Relaxed structures from a DFT study of the Σ3 (774)/(558)[1-10] asymmetric tilt grain boundary in bcc Nb

They can include metastable forms and reference structures, such as a clean host or a free molecule. Learned potentials proposed many of the starting structures, and made any amorphous part.

One form of the boundary (Nb86), relaxed in r2SCAN:
86
Lattice="4.6718 0 0 -2.3359 12.4702 0.0064 0 -4.4888 26.8749" pbc="T T T"
Nb -1.168 9.018 0.193
Nb 1.168 1.936 0.449
Nb 1.168 7.469 0.775
Nb 3.504 0.431 1.108
Nb 3.504 5.894 1.348
Nb -1.168 11.388 1.745
Nb 1.168 4.336 1.962
Nb 1.168 9.893 2.34
Nb 3.504 2.804 2.597
Nb -1.168 8.353 2.979
Nb 1.168 1.306 3.247
Nb 1.168 6.802 3.402
Nb 3.504 -0.226 3.976
Nb 3.504 5.231 4.097
Nb -1.168 10.716 4.652
Nb 1.168 3.695 4.779
Nb 1.168 9.272 4.965
Nb 3.504 2.251 5.555
Nb 1.168 0.773 5.882
Nb 1.168 6.232 5.897
Nb -1.168 7.831 5.984
Nb 3.504 -0.6 6.831
Nb 3.504 4.846 6.899
Nb 1.168 9.073 7.477
Nb 1.168 3.411 7.657
Nb 1.168 0.732 8.366
Nb 1.168 6.235 8.382
Nb -1.168 10.395 8.367
Nb -1.168 7.628 9.087
Nb 3.504 2.04 9.26
Nb 3.504 -0.893 9.636
Nb -1.168 4.812 9.582
Nb 1.168 8.825 10.201
Nb 1.168 3.12 10.564
Nb 1.168 6.047 10.942
Nb 1.168 0.281 10.968
Nb -1.168 9.965 11.367
Nb -1.168 7.19 11.949
Nb -1.168 4.255 12.135
Nb 3.504 1.384 12.156
Nb 3.504 -1.404 12.553
Nb 1.168 8.32 13.107
Nb 1.168 2.537 13.331
Nb 1.168 5.458 13.546
Nb 1.168 -0.325 13.77
Nb -1.168 9.399 14.325
Nb 3.504 3.74 14.742
Nb -1.168 6.611 14.722
Nb 3.504 0.805 14.928
Nb 3.504 -1.97 15.51
Nb 1.168 1.948 15.935
Nb 1.168 7.714 15.909
Nb 1.168 4.875 16.313
Nb 1.168 -0.83 16.676
Nb -1.168 8.888 17.241
Nb 3.504 3.184 17.295
Nb -1.168 5.956 17.617
Nb 3.504 0.367 17.791
Nb 3.504 -2.4 18.511
Nb 1.168 1.76 18.495
Nb 1.168 7.263 18.511
Nb 1.168 4.585 19.22
Nb 1.168 -1.078 19.401
Nb -1.168 3.149 19.978
Nb -1.168 8.595 20.046
Nb 3.504 0.164 20.894
Nb 1.168 1.763 20.98
Nb 1.168 7.222 20.995
Nb -1.168 5.745 21.322
Nb 1.168 -1.277 21.912
Nb 1.168 4.3 22.098
Nb 3.504 -2.721 22.225
Nb -1.168 2.764 22.781
Nb -1.168 8.221 22.901
Nb 1.168 1.193 23.475
Nb 1.168 6.689 23.63
Nb 3.504 -0.357 23.898
Nb -1.168 5.191 24.28
Nb 1.168 -1.898 24.537
Nb 1.168 3.659 24.916
Nb 3.504 -3.393 25.133
Nb -1.168 2.101 25.53
Nb -1.168 7.565 25.769
Nb 1.168 0.526 26.102
Nb 1.168 6.059 26.428
Nb 3.504 -1.023 26.684

One form of the boundary (Nb168), relaxed in r2SCAN:
168
Lattice="9.3435 0 0.0005 2.3359 12.4702 0.0066 2.2037 3.6548 26.2832" pbc="T T T"
Nb 3.508 6.211 0.003
Nb 8.173 11.711 0.294
Nb 3.493 11.713 0.351
Nb 1.18 4.702 0.598
Nb 5.84 4.709 0.635
Nb 5.853 10.173 0.876
Nb 10.477 10.183 0.911
Nb 8.181 3.172 1.232
Nb 3.508 3.154 1.327
Nb 3.488 8.638 1.491
Nb 8.176 8.636 1.536
Nb 1.177 1.641 1.86
Nb 5.829 1.635 1.872
Nb 5.831 7.086 2.164
Nb 10.519 7.098 2.158
Nb 10.497 12.587 2.446
Nb 5.84 12.589 2.459
Nb 8.18 5.593 2.748
Nb 3.512 5.562 2.796
Nb 3.493 11.033 3.131
Nb 8.153 11.012 3.137
Nb 1.2 4.029 3.362
Nb 5.819 4.044 3.395
Nb 5.822 9.501 3.561
Nb 10.501 9.55 3.68
Nb 8.169 2.534 4.014
Nb 3.49 7.974 4.315
Nb 3.502 2.419 4.45
Nb 8.182 8.004 4.354
Nb 1.04 0.953 4.55
Nb 5.949 0.947 4.561
Nb 10.508 6.402 4.938
Nb 5.863 6.415 5.021
Nb 5.827 11.876 5.132
Nb 10.484 11.965 5.283
Nb 8.208 4.954 5.412
Nb 3.498 5.063 5.572
Nb 1.081 3.441 6.126
Nb 5.924 3.442 6.127
Nb 5.779 8.999 6.07
Nb 10.562 8.859 6.193
Nb 3.404 10.626 6.268
Nb 8.209 10.422 6.534
Nb 3.481 7.366 7.125
Nb 8.166 7.363 7.122
Nb 4.37 13.418 7.056
Nb 7.346 13.378 7.072
Nb 8.162 1.66 7.223
Nb 3.49 3.339 7.642
Nb 8.148 4.434 7.914
Nb 10.425 11.363 8.045
Nb 10.691 5.684 8.085
Nb 5.786 11.214 8.083
Nb 5.575 5.62 8.322
Nb 5.844 8.433 8.529
Nb 10.371 8.5 8.645
Nb 10.377 2.784 9.038
Nb 5.874 2.794 9.051
Nb 3.315 12.353 9.306
Nb 8.214 12.353 9.371
Nb 3.457 9.577 9.517
Nb 8.073 9.596 9.629
Nb 3.429 6.735 9.885
Nb 8.121 6.724 9.868
Nb 5.772 13.613 10.08
Nb 3.434 3.995 10.285
Nb 8.1 3.859 10.387
Nb 10.456 13.557 10.537
Nb 5.753 10.676 10.842
Nb 10.458 10.702 10.862
Nb 5.759 7.817 11.156
Nb 10.456 7.843 11.209
Nb 5.782 5 11.413
Nb 10.415 5.005 11.385
Nb 1.114 2.144 11.76
Nb 5.762 2.148 11.783
Nb 3.443 11.793 12.058
Nb 8.113 11.793 12.078
Nb 3.442 8.969 12.364
Nb 8.106 8.96 12.382
Nb 3.432 6.069 12.625
Nb 8.11 6.102 12.683
Nb 3.422 3.247 12.96
Nb 8.121 3.24 13.118
Nb 5.763 12.899 13.164
Nb 10.462 12.891 13.321
Nb 5.774 10.036 13.598
Nb 10.452 10.07 13.656
Nb 5.778 7.179 13.899
Nb 10.442 7.17 13.917
Nb 5.772 4.345 14.203
Nb 10.442 4.346 14.223
Nb 8.122 13.991 14.498
Nb 12.77 13.995 14.521
Nb 3.469 11.133 14.896
Nb 8.103 11.138 14.868
Nb 3.429 8.296 15.072
Nb 8.126 8.322 15.125
Nb 3.426 5.437 15.419
Nb 8.131 5.463 15.439
Nb 3.428 2.582 15.744
Nb 5.784 12.279 15.894
Nb 10.451 12.144 15.996
Nb 8.112 2.526 16.201
Nb 5.763 9.415 16.413
Nb 10.456 9.404 16.396
Nb 5.811 6.543 16.652
Nb 10.428 6.561 16.765
Nb 5.67 3.786 16.91
Nb 10.569 3.785 16.975
Nb 8.01 13.345 17.23
Nb 3.507 13.354 17.243
Nb 3.513 7.639 17.636
Nb 8.04 7.706 17.752
Nb 8.309 10.519 17.959
Nb 3.46 4.776 18.237
Nb 8.098 4.925 18.199
Nb 3.193 10.454 18.196
Nb 5.737 11.704 18.367
Nb 10.394 12.8 18.639
Nb 5.722 14.479 19.059
Nb 9.515 2.721 19.225
Nb 6.538 2.761 19.209
Nb 5.719 8.776 19.159
Nb 10.403 8.772 19.156
Nb 5.676 5.717 19.747
Nb 10.48 5.513 20.013
Nb 3.322 7.28 20.088
Nb 8.105 7.14 20.211
Nb 7.96 12.696 20.155
Nb 12.803 12.698 20.156
Nb 10.386 11.076 20.709
Nb 5.677 11.185 20.869
Nb 3.4 4.174 20.999
Nb 8.057 4.262 21.149
Nb 3.376 9.736 21.343
Nb 8.021 9.724 21.26
Nb 7.935 15.192 21.72
Nb 12.845 15.185 21.732
Nb 10.382 13.72 21.831
Nb 5.703 8.135 21.927
Nb 10.395 8.165 21.966
Nb 5.716 13.605 22.267
Nb 3.384 6.588 22.601
Nb 8.062 6.638 22.721
Nb 8.065 12.095 22.886
Nb 12.685 12.11 22.919
Nb 5.731 5.127 23.144
Nb 10.391 5.106 23.151
Nb 5.704 10.546 23.533
Nb 10.372 10.577 23.485
Nb 8.044 3.55 23.822
Nb 3.387 3.552 23.835
Nb 3.366 9.041 24.123
Nb 8.054 9.053 24.117
Nb 8.055 14.503 24.409
Nb 12.707 14.498 24.421
Nb 5.708 7.503 24.746
Nb 10.397 7.501 24.79
Nb 5.703 12.966 25.049
Nb 10.377 12.984 24.954
Nb 3.407 5.956 25.371
Nb 8.031 5.966 25.405
Nb 8.045 11.429 25.646
Nb 12.704 11.437 25.683
Nb 10.392 4.426 25.93
Nb 5.711 4.428 25.987
Nb 10.376 9.928 26.278
